Relaxed surfaces of Ba9Sn3O4K2 (Cmmm)

Miller indices refer to the conventional cell with roughly a = 5.5 Å, b = 38.0 Å, c = 5.5 Å. A slab's termination, or an adsorbate's site, needn't be the most stable one. Unless it was free, the lattice is the bulk crystal's, which may come from another functional.

A (010) slab (9 Ba, 2 K, 4 O and 3 Sn atoms), relaxed in r2SCAN+rVV10:
18
Lattice="5.4788 0 0 0 5.4834 0 0 0 32.0286" pbc="T T F"
K 0 2.742 7.917
Ba 2.739 0 8.005
O 0 0 8.072
Ba 0 0 10.521
Sn 2.739 2.742 10.586
Ba 2.739 0 13.294
Ba 0 2.742 13.278
O 0 0 13.359
Ba 0 0 16.014
Sn 2.739 2.742 16.014
O 0 0 18.67
Ba 2.739 0 18.735
Ba 0 2.742 18.75
Sn 2.739 2.742 21.443
Ba 0 0 21.508
O 0 0 23.956
Ba 2.739 0 24.024
K 0 2.742 24.111

A (021) slab (18 Ba, 4 K, 8 O and 6 Sn atoms), relaxed in r2SCAN+rVV10 with the first 14 atoms held:
36
Lattice="5.4788 0 0 -2.7394 19.4148 0 0 0 26.6536" pbc="T T F"
Sn 0 13.514 11.609
O 0 2.593 11.967
Ba 2.739 2.582 11.97
K 2.739 11.168 12.3
Ba 0 0 12.73
K 0 8.247 13.16
Ba 0 16.833 13.49
O 2.739 16.822 13.494
Sn 2.739 5.9 13.851
Ba 2.739 14.187 14.269
Ba 0 3.376 14.594
O 2.739 11.631 15.022
Ba 0 11.77 14.981
Sn 2.739 0.774 15.36
K 0 5.293 6.871
Sn 2.739 4.331 8.914
Ba 0 1.684 9.293
Ba 2.739 12.67 9.304
Ba 0 10.003 9.412
O 2.739 10.311 9.691
Ba 2.739 7.675 10.358
Sn 0 18.755 10.518
O 0 7.948 10.552
Ba 2.739 16.305 10.816
Ba 0 5.214 11.065
O 0 9.303 15.691
Ba 2.739 9.493 16.079
Ba 2.739 17.501 16.141
Ba 0 6.78 16.271
Sn 0 15.098 16.611
O 0 4.177 16.992
Ba 2.739 4.139 17.102
Ba 0 1.488 17.97
K 2.739 13.776 18.396
O 2.739 18.547 18.445
Ba 0 18.009 18.659

A (001) slab (18 Ba, 4 K, 8 O and 6 Sn atoms), relaxed in r2SCAN+rVV10 with the first 18 atoms held:
36
Lattice="5.4788 0 0 -2.7394 18.6244 0 0 0 24.0251" pbc="T T F"
Ba 0 0 10.642
O 0 2.703 10.642
Ba 2.739 2.691 10.642
Ba 0 5.45 10.642
Ba 2.739 7.969 10.642
O 0 8.114 10.642
O 2.739 10.51 10.642
Ba 0 10.656 10.642
Ba 2.739 13.174 10.642
Ba 0 15.933 10.642
O 2.739 15.922 10.642
Sn 2.739 0 13.383
Ba 0 2.712 13.383
Sn 2.739 5.344 13.383
K 0 7.79 13.383
K 2.739 10.834 13.383
Sn 0 13.281 13.383
Ba 2.739 15.913 13.383
K 0 7.192 7.153
K 2.74 11.432 7.153
Ba 0 2.652 7.825
Ba 2.739 15.972 7.825
Sn 2.739 0 8.336
Sn 2.739 5.182 8.252
Sn 0 13.443 8.252
O 0 2.686 15.938
O 2.739 15.939 15.938
Ba 0 5.431 16.017
Ba 2.739 13.193 16.017
Ba 0 0 16.105
Ba 2.739 2.7 16.094
O 0 8.085 16.059
O 2.739 10.539 16.059
Ba 0 15.924 16.094
Ba 2.739 8.077 16.312
Ba 0 10.548 16.312

A (041) slab (54 Ba, 12 K, 24 O and 18 Sn atoms), relaxed in r2SCAN+rVV10 with the first 42 atoms held:
108
Lattice="10.9577 0 0 -2.7394 21.6134 0 0 0 29.9752" pbc="T T F"
Ba 0 7.479 12.222
Ba 5.479 7.479 12.222
Sn 2.739 1.391 12.625
Sn 8.218 1.391 12.625
Ba 2.739 16.917 13.028
Ba 8.218 16.917 13.028
K 0 10.886 13.397
K 5.479 10.886 13.397
O 0 5.111 13.616
Ba 2.739 5.102 13.622
O 5.479 5.111 13.616
Ba 8.218 5.102 13.622
Ba 2.739 20.668 14.001
Ba 8.218 20.668 14.001
Ba 0 14.747 14.306
Ba 5.479 14.747 14.306
O 2.739 14.621 14.38
O 8.218 14.621 14.38
Sn 2.739 8.778 14.639
Sn 8.218 8.778 14.639
Ba 0 2.782 14.988
Ba 5.479 2.782 14.988
Sn 0 18.4 15.336
Sn 5.479 18.4 15.336
O 0 12.557 15.595
O 5.479 12.557 15.595
Ba 2.739 12.431 15.669
Ba 8.218 12.431 15.669
Ba 0 6.51 15.974
Ba 5.479 6.51 15.974
O 0 0.453 16.359
Ba 2.739 0.463 16.353
O 5.479 0.453 16.359
Ba 8.218 0.463 16.353
K 2.739 16.292 16.578
K 8.218 16.292 16.578
Ba 0 10.261 16.947
Ba 5.479 10.261 16.947
Sn 2.739 4.173 17.35
Sn 8.218 4.173 17.35
Ba 2.739 19.699 17.753
Ba 8.218 19.699 17.753
K 5.497 6.589 7.995
K 0.007 6.721 8.013
Sn 5.52 20.411 8.475
Ba 8.497 2.473 8.571
Ba 2.707 14.132 8.602
Ba 8.253 14.128 8.601
Ba 2.691 2.777 8.713
O -0.055 2.356 9.154
O 5.075 2.381 9.171
Ba 0.001 11.58 9.329
Ba 5.48 11.621 9.342
Ba 3.059 18.013 9.291
Ba 7.923 18.006 9.302
O 8.232 11.945 9.568
O 2.731 11.95 9.566
Sn 8.242 6.044 10.144
Ba 5.483 0.238 10.152
Sn 2.741 6.078 10.156
Ba 0.024 0.178 10.284
Sn 5.48 15.403 10.541
Sn -0.001 15.494 10.533
Ba 2.749 9.581 10.812
Ba 8.213 9.57 10.803
O -0.008 9.9 10.97
O 5.483 9.918 10.967
Ba 5.541 3.834 11.116
Ba -0.012 3.848 11.188
O 2.714 19.131 11.542
O 8.248 19.145 11.557
Ba 0.017 19.229 11.731
Ba 5.464 19.476 11.793
K 2.734 13.327 11.954
K 8.226 13.325 11.954
K -0.008 13.853 18.022
K 5.484 13.851 18.021
Ba 2.754 7.702 18.182
Ba 8.201 7.949 18.244
O -0.03 8.032 18.418
O 5.504 8.047 18.434
Ba 0.012 1.717 18.787
Ba 5.417 1.73 18.859
O 2.735 17.26 19.008
O 8.226 17.278 19.006
Ba 0.005 17.608 19.172
Ba 5.47 17.597 19.163
Sn 8.219 11.684 19.442
Sn 2.738 11.775 19.434
Ba -0.024 5.387 19.691
Ba 5.475 5.326 19.824
Sn -0.024 21.134 19.831
Sn 5.477 21.1 19.819
O -0.014 15.233 20.408
O 5.487 15.228 20.409
Ba 2.738 15.557 20.633
Ba 8.218 15.598 20.646
Ba 0.295 9.172 20.673
Ba 5.159 9.165 20.684
O 0.055 3.209 20.821
O 5.883 3.184 20.804
Ba 8.266 2.787 21.262
Ba 2.46 3.091 21.404
Ba 5.512 13.046 21.373
Ba -0.035 13.05 21.374
Sn 2.698 6.767 21.5
K 8.211 20.457 21.962
K 2.721 20.589 21.981

A (010) slab (9 Ba, 2 K, 4 O and 3 Sn atoms), relaxed in RPBE:
18
Lattice="5.6178 0 0 0 5.6732 0 0 0 32.3788" pbc="T T F"
K 0 2.837 7.902
Ba 2.809 0 7.999
O 0 0 8.104
Ba 0 0 10.554
Sn 2.809 2.837 10.644
Ba 2.809 0 13.409
Ba 0 2.837 13.407
O 0 0 13.5
Ba 0 0 16.189
Sn 2.809 2.837 16.189
O 0 0 18.879
Ba 2.809 0 18.97
Ba 0 2.837 18.972
Sn 2.809 2.837 21.735
Ba 0 0 21.825
O 0 0 24.275
Ba 2.809 0 24.38
K 0 2.837 24.477

A (010) slab with N added as an adsorbate (9 Ba, 2 K, 1 N, 4 O and 3 Sn atoms), relaxed in RPBE with the first 13 atoms held:
19
Lattice="5.6178 0 0 0 5.6732 0 0 0 32.3788" pbc="T T F"
Ba 2.809 0 6.749
K 0 2.837 6.652
O 0 0 6.854
Ba 0 0 9.304
Sn 2.809 2.837 9.394
Ba 2.809 0 12.159
Ba 0 2.837 12.157
O 0 0 12.25
Ba 0 0 14.939
Sn 2.809 2.837 14.939
O 0 0 17.629
Ba 2.809 0 17.72
Ba 0 2.837 17.722
Sn 2.799 2.835 20.493
Ba 0.003 5.672 20.489
O 5.528 5.67 22.922
Ba 2.845 5.669 23.482
K 5.602 2.833 23.569
N 5.446 5.669 24.335

A (010) slab with N added as an adsorbate (9 Ba, 2 K, 1 N, 4 O and 3 Sn atoms), relaxed in RPBE with the first 13 atoms held:
19
Lattice="5.6178 0 0 0 5.6732 0 0 0 32.3788" pbc="T T F"
Ba 2.809 0 6.749
K 0 2.837 6.652
O 0 0 6.854
Ba 0 0 9.304
Sn 2.809 2.837 9.394
Ba 2.809 0 12.159
Ba 0 2.837 12.157
O 0 0 12.25
Ba 0 0 14.939
Sn 2.809 2.837 14.939
O 0 0 17.629
Ba 2.809 0 17.72
Ba 0 2.837 17.722
Sn 2.797 2.837 20.625
Ba 5.554 0 20.703
N 2.865 2.837 22.716
O 0.197 0 23.039
Ba 2.731 0 23.278
K 0.025 2.837 23.38

A (010) slab (9 Ba, 2 K, 4 O and 3 Sn atoms), relaxed in RPBE with the first 13 atoms held:
18
Lattice="5.6178 0 0 0 5.6732 0 0 0 32.3788" pbc="T T F"
Ba 2.809 0 6.749
K 0 2.837 6.652
O 0 0 6.854
Ba 0 0 9.304
Sn 2.809 2.837 9.394
Ba 2.809 0 12.159
Ba 0 2.837 12.157
O 0 0 12.25
Ba 0 0 14.939
Sn 2.809 2.837 14.939
O 0 0 17.629
Ba 2.809 0 17.72
Ba 0 2.837 17.722
Sn 2.807 2.837 20.452
Ba 0.06 0 20.561
O 5.308 0 23.01
Ba 2.952 0 23.197
K 0.003 2.837 23.184
